Relaxed structures from a DFT study of a Si dangling bond (backed by three Si, a centre of the Pb family) near the interface of SiO2 on Si(110)

They can include metastable forms and reference structures, such as a clean host or a free molecule. Learned potentials proposed many of the starting structures, and made any amorphous part.

A periodic cell (H5O73Si152, net moment 1 μB), relaxed in HSE06:
230
Lattice="10.8886 0 0 0 11.5491 0 -0.1241 0.8352 31.0585" pbc="T T T"
Si 1.529 4.094 0.546
Si 1.513 0.314 0.641
Si 7.931 2.164 0.653
Si 2.87 6.047 0.693
Si 7.961 6.085 0.655
Si 1.444 7.899 0.692
Si 2.732 9.867 0.736
Si 2.914 2.2 0.789
Si 8.063 9.93 0.82
Si 6.628 0.217 0.855
Si 6.677 4.136 0.871
Si 6.686 8.036 0.874
Si 0.032 4.117 2.443
Si 0.015 0.298 2.509
Si 9.508 2.201 2.452
Si 9.523 6.04 2.462
Si -0.004 7.958 2.564
Si 9.545 9.909 2.627
Si 4.074 6.04 2.711
Si 3.999 9.884 2.718
Si 5.349 0.251 2.784
Si 4.061 2.21 2.806
Si 5.406 4.122 2.802
Si 5.384 7.993 2.791
Si 1.297 0.282 4.517
Si 8.189 2.196 4.462
Si 1.289 4.128 4.48
Si 8.193 6.042 4.466
Si 1.301 7.964 4.54
Si 6.824 0.27 4.589
Si 2.637 2.207 4.626
Si 6.842 4.122 4.612
Si 2.655 6.044 4.565
Si 6.834 7.97 4.608
Si 2.637 9.897 4.596
Si 8.185 9.899 4.562
Si 9.503 2.196 6.425
Si 10.852 4.126 6.428
Si 9.501 6.051 6.432
Si 5.427 0.276 6.485
Si 10.857 0.275 6.46
Si 4.061 2.203 6.495
Si 5.434 4.123 6.496
Si 4.061 6.043 6.463
Si 5.427 7.969 6.496
Si 10.858 7.968 6.477
Si 4.06 9.898 6.478
Si 9.51 9.896 6.494
Si 1.348 0.273 8.377
Si 6.777 0.274 8.405
Si 2.703 2.201 8.404
Si 8.137 2.198 8.354
Si 1.34 4.124 8.352
Si 6.78 4.123 8.412
Si 2.707 6.046 8.386
Si 8.133 6.051 8.358
Si 1.349 7.97 8.389
Si 6.772 7.973 8.422
Si 2.709 9.896 8.408
Si 8.133 9.896 8.4
Si 4.059 2.198 10.321
Si 9.506 2.196 10.271
Si -0.028 4.127 10.272
Si 5.419 4.124 10.328
Si 4.062 6.049 10.311
Si 9.504 6.053 10.272
Si -0.015 7.973 10.312
Si 5.421 7.974 10.35
Si 4.061 9.896 10.34
Si 9.511 9.893 10.306
Si -0.022 11.819 10.297
Si 5.418 11.822 10.324
Si 2.678 2.197 12.22
Si 8.142 2.194 12.193
Si 1.331 4.131 12.197
Si 6.789 4.125 12.235
Si 2.699 6.052 12.224
Si 8.147 6.053 12.197
Si 1.339 7.976 12.248
Si 8.159 9.895 12.23
Si 1.331 11.813 12.228
Si 6.79 11.81 12.231
Si 6.789 7.982 12.272
Si 2.701 9.899 12.266
Si 4.069 2.182 14.107
Si 9.522 2.19 14.09
Si -0.025 4.122 14.117
Si 5.409 4.111 14.144
Si 4.085 6.069 14.126
Si 9.506 6.06 14.109
Si 5.417 11.821 14.143
Si -0.015 7.975 14.18
Si 5.42 7.993 14.204
Si 4.04 9.901 14.216
Si 9.503 9.888 14.161
Si -0.021 11.814 14.155
Si 1.464 4.104 15.942
Si 8.21 2.198 16.02
Si 6.793 4.095 16.038
Si 2.716 6.065 16.02
Si 8.078 6.053 15.969
Si 8.081 9.902 16.042
Si 6.786 11.852 16.048
Si 2.771 2.161 16.052
Si 1.299 7.965 16.147
Si 1.327 11.845 16.092
Si 6.708 7.986 16.187
Si 2.668 9.895 16.163
Si 0.18 4.191 17.842
Si 9.505 5.933 17.789
Si 4.163 2.179 17.936
Si 9.641 2.329 17.913
Si 9.418 9.966 17.945
Si 5.463 4.11 17.994
Si 4.031 5.977 17.956
Si 10.674 7.961 17.991
Si -0.043 11.822 18.024
Si 5.455 11.782 17.994
Si 5.28 7.934 18.153
Si 3.981 9.969 18.152
O 8.605 2.759 19.123
O 8.591 5.507 19.1
O 1.006 4.332 19.276
O 3.103 5.924 19.308
O 8.539 10.103 19.337
O 6.421 11.694 19.32
O 6.379 4.12 19.368
O 0.863 11.614 19.383
O 3.122 10.286 19.534
O 6.074 7.667 19.589
Si 7.962 4.135 19.69
Si 1.905 5.322 20.196
Si 7.432 10.843 20.245
Si 0.281 7.918 20.274
Si 1.759 10.663 20.341
O 1.051 9.268 20.729
O 1.041 6.563 20.76
H 9.849 7.931 20.928
Si 6.109 8.179 21.116
O 6.671 9.693 21.086
O 8.293 4.132 21.245
O 8.079 11.886 21.293
O 2.488 4.508 21.449
O 1.932 11.456 21.727
O 4.633 8.223 21.792
O 6.981 7.202 22.089
O 4.935 3.955 22.345
O 3.063 2.094 22.352
Si 3.34 3.676 22.51
Si 8.718 4.594 22.71
Si 7.694 0.821 22.787
O 6.604 2.002 22.788
O 9.18 6.151 22.795
Si 2.06 0.971 22.932
O 9.945 3.704 23.235
Si 8.098 7.261 23.279
O 0.689 1.678 23.422
Si 6.071 3.404 23.37
Si 4.45 8.338 23.396
O 8.418 8.852 23.445
O 9.02 1.261 23.566
O 7.35 4.376 23.569
O 7.011 11.149 23.557
O 3.22 9.293 23.764
Si 10.194 2.281 23.966
O 2.93 4.04 24.043
O 4.103 6.871 24.002
O 5.83 8.907 24.039
Si 7.233 9.703 24.192
O 2.672 11.778 24.238
H 0.394 9.19 24.621
O 0.799 10.057 24.625
O 5.336 3.27 24.816
O 7.839 6.839 24.842
Si 2.394 10.268 24.756
Si 3.889 3.792 25.332
Si 3.6 6.696 25.534
O 10.11 2.533 25.572
O 1.998 6.955 25.646
O 7.608 9.927 25.745
O 10.29 7.149 25.94
O 9.068 4.878 26.138
O 3.995 5.227 26.081
Si 8.81 6.472 26.089
H 6.684 0.706 26.275
O 3.257 2.68 26.301
O 2.887 10.028 26.285
O 4.363 7.836 26.373
Si 0.809 7.031 26.735
Si 9.468 3.437 26.751
Si 6.788 10.886 26.776
O 5.33 10.259 26.967
Si 4.085 9.271 27.065
O 8.142 2.801 27.439
O 8.128 7.031 27.439
O 1.391 1.295 27.605
Si 2.662 2.276 27.734
O 0.894 5.759 27.694
O 1.018 8.3 27.697
O 10.495 3.586 27.994
O 7.506 10.871 28.221
O 9.887 12.018 28.381
O 2.19 3.624 28.499
O 9.702 9.421 28.529
O 3.764 1.493 28.625
Si 0.811 4.456 28.615
O 3.872 8.895 28.628
O 7.383 4.953 28.734
Si 7.463 3.358 28.801
Si 7.414 6.549 28.799
Si 0.562 12.11 28.777
O 5.944 2.843 28.888
O 5.905 7.133 28.879
Si 0.374 9.174 28.873
O 1.131 10.603 28.943
Si 8.944 10.801 28.899
Si 4.76 7.991 29.641
Si 4.811 2.06 29.713
O 8.311 2.924 30.123
O 8.286 6.984 30.106
O 0.695 1.315 30.204
O 0.576 4.85 30.165
O 0.496 8.503 30.334
O 3.756 7.003 30.442
O 8.829 10.88 30.502
O 5.525 0.897 30.575
O 4.001 3.03 30.72
O 5.515 8.984 30.661
H 3.55 10.702 30.654
H 5.59 5.027 30.803

A periodic cell (H5O73Si152, charge -1), relaxed in HSE06:
230
Lattice="10.8886 0 0 0 11.5491 0 -0.1241 0.8352 31.0585" pbc="T T T"
Si 1.528 4.094 0.541
Si 1.516 0.315 0.643
Si 7.936 2.166 0.652
Si 2.872 6.047 0.692
Si 7.965 6.087 0.651
Si 1.445 7.9 0.691
Si 2.735 9.867 0.738
Si 2.916 2.203 0.788
Si 8.065 9.933 0.818
Si 6.629 0.22 0.854
Si 6.681 4.138 0.87
Si 6.688 8.037 0.872
Si 0.035 4.118 2.441
Si 0.019 0.299 2.51
Si 9.511 2.201 2.453
Si 9.524 6.041 2.46
Si -0.001 7.959 2.563
Si 9.546 9.91 2.626
Si 4.076 6.041 2.711
Si 4.003 9.885 2.72
Si 5.352 0.253 2.785
Si 4.063 2.212 2.806
Si 5.41 4.124 2.802
Si 5.388 7.993 2.79
Si 1.3 0.282 4.52
Si 8.193 2.197 4.465
Si 1.292 4.128 4.481
Si 8.197 6.042 4.468
Si 1.303 7.965 4.542
Si 6.826 0.271 4.591
Si 2.642 2.208 4.628
Si 6.844 4.122 4.614
Si 2.659 6.044 4.567
Si 6.837 7.97 4.609
Si 2.642 9.897 4.599
Si 8.189 9.9 4.564
Si 9.507 2.196 6.429
Si 10.857 4.126 6.433
Si 9.504 6.05 6.436
Si -0.027 0.274 6.465
Si 5.431 0.276 6.49
Si 4.063 2.203 6.5
Si 5.439 4.123 6.5
Si 4.064 6.042 6.467
Si -0.026 7.968 6.481
Si 5.432 7.969 6.5
Si 4.063 9.897 6.483
Si 9.513 9.896 6.497
Si 1.352 0.272 8.384
Si 6.779 0.273 8.412
Si 2.709 2.2 8.414
Si 8.141 2.197 8.359
Si 1.345 4.122 8.36
Si 6.783 4.122 8.418
Si 2.712 6.045 8.392
Si 8.138 6.05 8.364
Si 1.353 7.969 8.395
Si 6.776 7.971 8.427
Si 2.715 9.895 8.414
Si 8.138 9.896 8.406
Si 4.06 2.198 10.337
Si 9.51 2.195 10.278
Si -0.021 4.125 10.282
Si 5.424 4.122 10.335
Si 4.066 6.047 10.32
Si 9.508 6.051 10.28
Si -0.01 7.971 10.32
Si 4.066 9.895 10.348
Si 9.515 9.893 10.313
Si -0.016 11.818 10.305
Si 5.423 11.822 10.334
Si 5.427 7.973 10.357
Si 2.689 2.195 12.244
Si 8.147 2.192 12.2
Si 1.337 4.126 12.21
Si 6.791 4.123 12.245
Si 2.702 6.049 12.233
Si 8.153 6.048 12.207
Si 8.165 9.896 12.239
Si 1.337 11.815 12.238
Si 6.794 11.809 12.242
Si 1.344 7.974 12.258
Si 6.796 7.98 12.28
Si 2.705 9.899 12.274
Si 9.531 2.187 14.096
Si -0.009 4.114 14.138
Si 4.088 6.06 14.135
Si 9.512 6.05 14.121
Si 4.057 2.178 14.15
Si 5.412 4.099 14.153
Si -0.018 7.972 14.187
Si 5.417 7.991 14.206
Si 4.046 9.906 14.221
Si 9.509 9.892 14.172
Si -0.006 11.816 14.171
Si 5.423 11.829 14.155
Si 8.203 2.193 16.012
Si 1.502 4.068 15.951
Si 8.06 6.039 15.965
Si 2.716 6.056 16.028
Si 8.065 9.913 16.038
Si 6.773 4.081 16.063
Si 1.306 7.964 16.147
Si 1.366 11.878 16.095
Si 6.763 11.857 16.084
Si 2.865 2.161 16.164
Si 6.709 7.983 16.184
Si 2.667 9.9 16.165
Si 0.184 4.19 17.829
Si 9.5 5.926 17.774
Si 9.648 2.326 17.898
Si 4.06 5.93 17.947
Si 9.415 9.973 17.93
Si 5.401 3.979 17.99
Si 10.667 7.961 17.984
Si -0.033 11.822 18.009
Si 5.386 11.904 18.005
Si 5.261 7.929 18.136
Si 4.001 10 18.138
Si 3.919 2.182 18.29
O 8.623 2.749 19.122
O 8.587 5.494 19.086
O 6.373 4.083 19.343
O 0.96 4.361 19.287
O 3.11 5.903 19.296
O 8.527 10.123 19.318
O 6.397 11.719 19.313
O 0.834 11.597 19.391
O 3.109 10.261 19.521
O 6.068 7.672 19.576
Si 7.947 4.12 19.662
Si 1.906 5.323 20.181
Si 7.41 10.864 20.213
Si 0.29 7.919 20.263
Si 1.758 10.659 20.329
O 1.043 9.271 20.745
O 1.069 6.58 20.761
H 9.858 7.919 20.92
Si 6.108 8.193 21.093
O 6.669 9.705 21.074
O 8.271 4.131 21.228
O 8.068 11.89 21.281
O 2.468 4.511 21.453
O 1.937 11.45 21.724
O 4.636 8.233 21.786
O 6.975 7.216 22.079
O 4.927 3.964 22.341
O 3.067 2.094 22.374
Si 3.332 3.679 22.496
Si 8.707 4.592 22.684
Si 7.685 0.823 22.768
O 6.592 2.001 22.788
O 9.172 6.149 22.784
Si 2.056 0.967 22.923
O 9.936 3.706 23.219
Si 8.094 7.263 23.262
O 0.68 1.673 23.414
Si 6.066 3.408 23.357
Si 4.457 8.341 23.385
O 8.422 8.852 23.441
O 9.009 1.264 23.557
O 7.347 4.377 23.56
O 7.011 11.151 23.554
O 3.223 9.289 23.764
Si 10.186 2.283 23.946
O 2.927 4.052 24.035
O 4.111 6.874 23.998
O 5.83 8.911 24.042
Si 7.236 9.705 24.181
O 2.655 11.776 24.242
H 0.44 9.155 24.427
O 0.802 10.012 24.65
O 5.336 3.277 24.81
O 7.836 6.842 24.831
Si 2.394 10.263 24.751
Si 3.887 3.798 25.318
Si 3.6 6.697 25.525
O 10.105 2.538 25.557
O 1.998 6.959 25.635
O 7.612 9.929 25.737
O 10.286 7.143 25.935
O 9.056 4.879 26.135
O 3.991 5.23 26.077
Si 8.803 6.473 26.076
O 3.259 2.686 26.293
O 2.896 10.038 26.283
H 6.675 12.254 26.267
O 4.358 7.833 26.375
Si 9.467 3.439 26.737
Si 0.808 7.038 26.722
Si 6.791 10.884 26.766
O 5.34 10.25 26.975
Si 4.086 9.271 27.062
O 8.148 2.8 27.438
O 8.123 7.033 27.429
O 1.396 1.298 27.603
Si 2.667 2.282 27.725
O 0.901 5.767 27.688
O 1.018 8.303 27.691
O 10.5 3.592 27.978
O 7.514 10.88 28.211
O 9.893 12.022 28.38
O 2.192 3.628 28.493
O 9.705 9.425 28.528
O 3.769 1.5 28.618
Si 0.813 4.462 28.604
O 3.871 8.896 28.627
O 7.388 4.955 28.732
Si 7.47 3.36 28.798
Si 7.415 6.551 28.792
Si 0.569 12.113 28.774
O 5.95 2.847 28.888
O 5.905 7.132 28.877
Si 0.378 9.176 28.868
O 1.136 10.605 28.938
Si 8.947 10.807 28.895
Si 4.76 7.992 29.638
Si 4.814 2.064 29.71
O 8.316 2.926 30.122
O 8.287 6.987 30.099
O 0.701 1.315 30.202
O 0.579 4.852 30.156
O 0.501 8.507 30.329
O 3.758 7.004 30.44
O 8.828 10.886 30.497
O 5.526 0.9 30.572
O 4.002 3.033 30.716
O 5.519 8.985 30.657
H 3.55 10.704 30.654
H 5.595 5.027 30.8

A periodic cell (H11O146Si304, charge +1), relaxed in HSE06:
461
Lattice="10.8886 11.5491 0 -10.8886 11.5491 0 -0.1241 0.8352 31.0585" pbc="T T T"
Si 1.529 4.095 0.547
Si 1.53 15.643 0.548
Si -9.377 11.863 0.64
Si 1.512 11.863 0.641
Si 2.87 6.048 0.691
Si -2.929 6.085 0.655
Si 1.443 7.9 0.692
Si -8.158 9.867 0.733
Si 2.731 9.867 0.734
Si -2.958 13.714 0.653
Si 7.93 13.715 0.653
Si -2.929 17.635 0.655
Si 2.87 17.596 0.692
Si 1.443 19.448 0.692
Si -2.827 9.931 0.82
Si 8.062 9.931 0.82
Si -7.976 13.749 0.789
Si 2.913 13.749 0.791
Si -4.203 8.036 0.873
Si 6.686 8.037 0.874
Si -4.261 11.767 0.855
Si 6.628 11.767 0.856
Si -4.212 15.686 0.87
Si 6.676 15.686 0.871
Si 0.031 4.119 2.442
Si 0.031 15.668 2.444
Si 0.013 0.298 2.508
Si -1.38 2.203 2.451
Si -1.367 6.042 2.461
Si 0.014 11.848 2.509
Si -1.379 13.751 2.452
Si -1.366 17.591 2.461
Si -0.005 7.96 2.563
Si -1.344 9.909 2.627
Si -0.005 19.509 2.563
Si -1.344 21.458 2.626
Si 4.074 6.04 2.71
Si -6.891 9.883 2.716
Si 3.998 9.883 2.717
Si 4.074 17.589 2.71
Si -5.506 7.993 2.79
Si 5.383 7.994 2.79
Si -5.542 11.8 2.783
Si 5.347 11.8 2.784
Si -6.828 13.758 2.805
Si 4.06 13.758 2.808
Si -5.484 15.672 2.8
Si 5.404 15.671 2.801
Si 1.289 4.129 4.477
Si -2.698 6.043 4.464
Si 1.3 7.965 4.539
Si -9.592 11.831 4.514
Si 1.296 11.831 4.516
Si -2.701 13.746 4.46
Si 8.187 13.746 4.459
Si 1.289 15.677 4.479
Si -2.697 17.593 4.464
Si 1.3 19.513 4.539
Si 2.654 6.045 4.562
Si -4.056 7.97 4.607
Si 6.833 7.971 4.607
Si -8.253 9.897 4.593
Si -2.704 9.9 4.56
Si 2.636 9.897 4.594
Si 8.184 9.9 4.56
Si -4.064 11.82 4.585
Si 6.824 11.82 4.587
Si -8.254 13.757 4.623
Si 2.635 13.756 4.627
Si -4.046 15.672 4.608
Si 6.841 15.672 4.61
Si 2.655 17.593 4.563
Si -1.386 2.196 6.421
Si -0.039 4.127 6.423
Si -1.389 6.051 6.429
Si -1.386 13.745 6.422
Si -0.038 15.676 6.427
Si -1.388 17.6 6.429
Si -0.034 0.275 6.456
Si 4.061 6.044 6.459
Si -5.463 7.97 6.493
Si -0.033 7.968 6.474
Si 5.426 7.971 6.493
Si -6.829 9.898 6.474
Si -1.379 9.897 6.491
Si 4.059 9.899 6.476
Si -5.463 11.826 6.478
Si -0.033 11.824 6.459
Si 5.426 11.826 6.482
Si -6.827 13.753 6.489
Si 4.06 13.753 6.495
Si -5.456 15.674 6.49
Si 5.433 15.672 6.493
Si 4.06 17.592 6.46
Si -0.032 19.517 6.474
Si -1.379 21.446 6.491
Si 1.34 4.126 8.346
Si 8.135 13.747 8.349
Si 2.706 6.048 8.38
Si -2.758 6.051 8.354
Si -4.117 7.973 8.418
Si 1.349 7.973 8.385
Si 6.772 7.974 8.418
Si -8.181 9.896 8.402
Si -2.757 9.895 8.397
Si 2.708 9.898 8.404
Si 8.131 9.897 8.396
Si -9.541 11.822 8.371
Si -4.112 11.823 8.397
Si 1.347 11.824 8.375
Si 6.775 11.824 8.402
Si -2.753 13.748 8.35
Si -8.189 13.751 8.395
Si 2.703 13.75 8.405
Si -4.109 15.674 8.405
Si 1.34 15.673 8.351
Si 6.778 15.672 8.409
Si -2.756 17.602 8.355
Si 2.707 17.595 8.383
Si 1.349 19.52 8.385
Si -1.384 2.197 10.265
Si -0.031 4.129 10.262
Si -1.386 6.056 10.268
Si 4.061 6.054 10.306
Si -5.468 7.972 10.345
Si -0.016 7.973 10.308
Si 5.42 7.977 10.345
Si -6.829 9.893 10.334
Si -1.377 9.895 10.302
Si 4.059 9.899 10.337
Si -10.914 11.819 10.288
Si -5.474 11.819 10.313
Si -0.022 11.82 10.295
Si 5.417 11.822 10.32
Si -6.827 13.748 10.309
Si -1.382 13.746 10.266
Si 4.056 13.747 10.325
Si -5.473 15.676 10.318
Si -0.027 15.676 10.271
Si 5.417 15.671 10.325
Si -1.383 17.604 10.267
Si 4.061 17.597 10.309
Si -0.015 19.523 10.307
Si -1.379 21.443 10.301
Si 1.327 4.139 12.186
Si -2.742 6.052 12.193
Si 2.695 6.058 12.216
Si 1.333 7.982 12.247
Si -2.729 9.891 12.226
Si 8.161 9.898 12.226
Si -9.56 11.807 12.218
Si -4.094 11.808 12.213
Si 1.329 11.814 12.228
Si 6.79 11.811 12.225
Si -8.226 13.747 12.194
Si -2.747 13.744 12.188
Si 2.678 13.746 12.227
Si 8.142 13.743 12.186
Si -4.093 15.678 12.217
Si 1.33 15.679 12.197
Si 6.789 15.674 12.23
Si -2.74 17.609 12.191
Si 2.698 17.599 12.221
Si 1.335 19.52 12.246
Si -4.1 7.98 12.267
Si 6.79 7.987 12.266
Si -8.191 9.894 12.259
Si 2.699 9.901 12.264
Si -1.367 2.19 14.085
Si -0.03 4.124 14.102
Si -1.389 6.063 14.109
Si 4.085 6.082 14.115
Si -5.477 11.81 14.117
Si 5.422 11.822 14.138
Si -6.801 13.734 14.055
Si -1.362 13.741 14.083
Si 4.07 13.731 14.115
Si -5.483 15.674 14.12
Si -0.023 15.673 14.12
Si 5.412 15.66 14.139
Si -1.386 17.606 14.106
Si 4.082 17.613 14.123
Si -0.024 23.363 14.143
Si -5.467 7.985 14.2
Si -0.02 7.976 14.183
Si 5.423 8.003 14.199
Si -6.85 9.889 14.208
Si -1.393 9.895 14.163
Si 4.039 9.906 14.212
Si -0.02 11.814 14.158
Si -0.017 19.524 14.182
Si -1.389 21.436 14.162
Si 1.455 4.129 15.932
Si 1.464 15.651 15.947
Si -2.81 6.045 15.975
Si 2.72 6.076 16.01
Si 8.082 9.91 16.046
Si -4.097 11.867 16.007
Si 6.786 11.854 16.045
Si -8.157 13.709 15.983
Si 8.212 13.748 16.014
Si -2.665 13.752 16.022
Si -4.089 15.639 16.002
Si 6.788 15.639 16.038
Si -2.812 17.618 15.974
Si 2.72 17.61 16.022
Si 1.297 7.975 16.149
Si -2.816 9.892 16.052
Si -9.57 11.819 16.086
Si 1.331 11.848 16.093
Si 2.778 13.712 16.057
Si -4.188 7.976 16.188
Si 6.704 7.996 16.187
Si -8.218 9.884 16.157
Si 2.674 9.9 16.164
Si 1.296 19.503 16.151
Si -6.497 13.721 17.609
Si 0.184 4.186 17.842
Si -1.38 5.934 17.793
Si 0.179 15.742 17.848
Si -1.388 17.48 17.792
Si -1.249 2.329 17.908
Si -1.471 9.966 17.95
Si -1.243 13.876 17.924
Si 4.015 6.013 17.959
Si -0.214 7.961 17.993
Si -5.407 11.712 17.995
Si -0.04 11.817 18.025
Si 5.465 11.795 17.991
Si 4.128 13.726 17.998
Si 5.469 15.647 17.996
Si -5.399 15.722 17.998
Si 4.031 17.511 17.961
Si -0.217 19.506 17.995
Si -1.469 21.513 17.95
Si -0.042 23.374 18.026
Si -5.605 7.914 18.163
Si 5.289 7.952 18.162
Si -6.926 9.934 18.16
Si 3.986 9.984 18.154
O -2.287 5.504 19.104
O -2.285 14.301 19.13
O 8.611 14.308 19.121
O -2.305 17.051 19.1
H 3.226 13.736 19.187
O 1.039 4.312 19.26
O 3.108 5.929 19.316
O -2.339 10.099 19.349
O 8.548 10.107 19.343
O -4.446 11.69 19.31
O 6.434 11.699 19.315
O 0.99 15.89 19.287
O 3.102 17.457 19.31
O -10.001 11.632 19.369
O 0.855 11.6 19.386
O -4.505 15.66 19.369
O 6.387 15.67 19.369
O -7.759 10.292 19.541
O 3.13 10.303 19.534
O -4.81 7.662 19.595
O 6.077 7.664 19.593
Si -2.92 4.133 19.697
Si -2.916 15.679 19.703
Si 1.906 5.317 20.199
Si 7.436 10.848 20.249
Si 1.902 16.87 20.207
Si 0.281 7.918 20.279
Si -9.13 10.67 20.345
Si 1.764 10.661 20.347
Si -3.444 10.837 20.259
Si 0.277 19.467 20.28
O 1.024 6.547 20.748
O 1.074 9.254 20.726
O 1.042 20.827 20.713
O 1.05 18.122 20.766
H -1.036 7.943 20.937
H -1.041 19.48 20.936
Si -4.78 8.175 21.125
Si 6.113 8.181 21.123
O -4.226 9.694 21.082
O 6.669 9.696 21.08
O -2.583 4.127 21.248
O -2.811 11.89 21.299
O 8.083 11.889 21.296
O -2.596 15.68 21.254
O 2.496 4.505 21.446
O 2.482 16.055 21.458
O -8.958 11.462 21.726
O 1.928 11.457 21.729
O -6.257 8.219 21.793
O 4.635 8.22 21.793
O -3.903 7.201 22.09
O -3.899 18.753 22.087
O -7.826 13.644 22.345
O -5.952 15.501 22.346
O 4.932 15.502 22.345
O 3.06 13.642 22.354
Si -7.546 15.224 22.518
Si 3.338 15.223 22.519
Si -2.169 4.594 22.716
Si -2.169 16.143 22.723
O -1.706 6.152 22.794
Si -3.196 12.37 22.798
Si 7.696 12.372 22.792
O -4.285 13.552 22.79
O 6.607 13.554 22.789
O -1.707 17.7 22.797
Si -8.829 12.524 22.938
Si 2.059 12.519 22.939
O -0.943 3.705 23.243
O -0.943 15.25 23.24
Si -2.787 7.261 23.285
Si -2.786 18.812 23.284
O 0.69 1.683 23.423
Si -6.441 8.336 23.4
Si 4.452 8.337 23.399
O -2.471 8.853 23.445
O 0.686 13.225 23.424
Si -4.817 14.953 23.378
Si 6.07 14.954 23.372
O -2.467 20.404 23.446
O -3.541 4.381 23.566
O -3.881 11.145 23.556
O 7.011 11.148 23.555
O -1.869 12.809 23.574
O 9.023 12.81 23.569
O -3.54 15.925 23.575
O -7.667 9.296 23.762
O 3.224 9.294 23.764
Si -0.694 2.281 23.974
O 2.929 4.038 24.046
O 4.103 6.869 24.003
O -5.058 8.902 24.035
O 5.835 8.903 24.034
Si -0.693 13.828 23.975
O 2.929 15.587 24.05
O 4.099 18.418 24.003
Si -3.656 9.7 24.197
Si 7.235 9.704 24.195
O -8.213 11.778 24.236
O 2.672 11.775 24.24
O 0.799 10.054 24.615
O 0.799 21.613 24.615
H 0.386 9.193 24.663
H 0.38 20.756 24.673
O -3.046 6.839 24.845
Si -8.495 10.268 24.758
Si 2.393 10.264 24.758
O -5.556 14.816 24.819
O 5.337 14.819 24.817
O -3.047 18.388 24.844
Si -7.001 15.341 25.34
Si 3.891 15.341 25.339
Si 3.602 6.697 25.537
Si 3.601 18.244 25.539
O -0.777 2.531 25.578
O 2.001 6.957 25.649
O -0.778 14.082 25.578
O -3.282 9.926 25.748
O 7.608 9.929 25.747
O 2 18.504 25.651
O -0.596 7.149 25.94
O -0.597 18.699 25.94
O -1.819 4.877 26.138
O 3.996 5.228 26.083
Si -2.076 6.471 26.093
O -1.819 16.428 26.137
O 3.998 16.776 26.085
Si -2.076 18.021 26.092
O -8.006 10.025 26.286
O 2.882 10.022 26.287
H -4.199 12.257 26.274
H 6.688 12.258 26.276
O -7.635 14.228 26.303
O 3.26 14.228 26.306
O -6.523 7.839 26.37
O 4.367 7.838 26.371
Si 0.811 7.03 26.738
Si 0.81 18.58 26.739
Si -1.422 3.437 26.755
Si -4.102 10.887 26.779
Si 6.786 10.889 26.778
Si -1.422 14.988 26.756
O -5.562 10.265 26.963
O 5.326 10.265 26.961
Si -6.803 9.272 27.066
Si 4.086 9.272 27.066
O -2.759 7.031 27.44
O -2.749 14.351 27.439
O 8.14 14.351 27.44
O -2.759 18.581 27.44
O -9.5 12.842 27.606
O 1.39 12.844 27.606
O 0.896 5.757 27.695
O 1.017 8.3 27.699
Si -8.229 13.823 27.738
Si 2.661 13.824 27.738
O 0.892 17.308 27.699
O 1.017 19.852 27.697
O -0.395 3.586 27.998
O -0.395 15.136 27.998
O -3.385 10.87 28.223
O 7.502 10.87 28.223
O -1.004 12.018 28.38
O 9.884 12.017 28.379
O 2.189 3.622 28.503
O -1.189 9.421 28.53
O 2.189 15.173 28.502
O -1.19 20.97 28.53
Si 0.81 4.455 28.618
O -7.016 8.896 28.627
O 3.873 8.896 28.627
O -7.125 13.04 28.626
O 3.762 13.04 28.629
Si 0.81 16.004 28.619
O -3.508 4.954 28.734
O -3.506 16.503 28.735
Si -3.475 6.55 28.799
Si -10.33 12.11 28.778
Si 0.56 12.11 28.777
Si -3.427 14.908 28.801
Si 7.46 14.908 28.802
Si -3.474 18.099 28.8
O -4.983 7.135 28.878
Si 0.372 9.174 28.875
O 1.129 10.603 28.945
Si -1.946 10.802 28.9
Si 8.941 10.802 28.9
O -4.947 14.394 28.888
O 5.941 14.393 28.889
O -4.983 18.683 28.879
Si 0.371 20.723 28.875
O 1.128 22.152 28.947
Si -6.129 7.991 29.641
Si 4.76 7.991 29.641
Si -6.078 13.609 29.713
Si 4.81 13.609 29.715
O -2.603 6.984 30.107
O -2.58 14.474 30.124
O 8.308 14.474 30.124
O -2.602 18.534 30.107
O 0.576 4.851 30.167
O -10.197 12.865 30.204
O 0.692 12.864 30.205
O 0.575 16.398 30.169
O 0.494 8.502 30.335
O 0.494 20.05 30.335
O 3.755 7.003 30.441
O 3.755 18.552 30.441
O -2.059 10.882 30.503
O 8.829 10.883 30.503
O -5.363 12.446 30.575
O 5.525 12.446 30.577
O -5.375 8.985 30.662
O 5.514 8.985 30.663
H -7.338 10.705 30.653
H 3.551 10.704 30.654
O -6.888 14.578 30.721
O 4.001 14.579 30.724
H -5.3 16.575 30.802
H 5.588 16.576 30.803
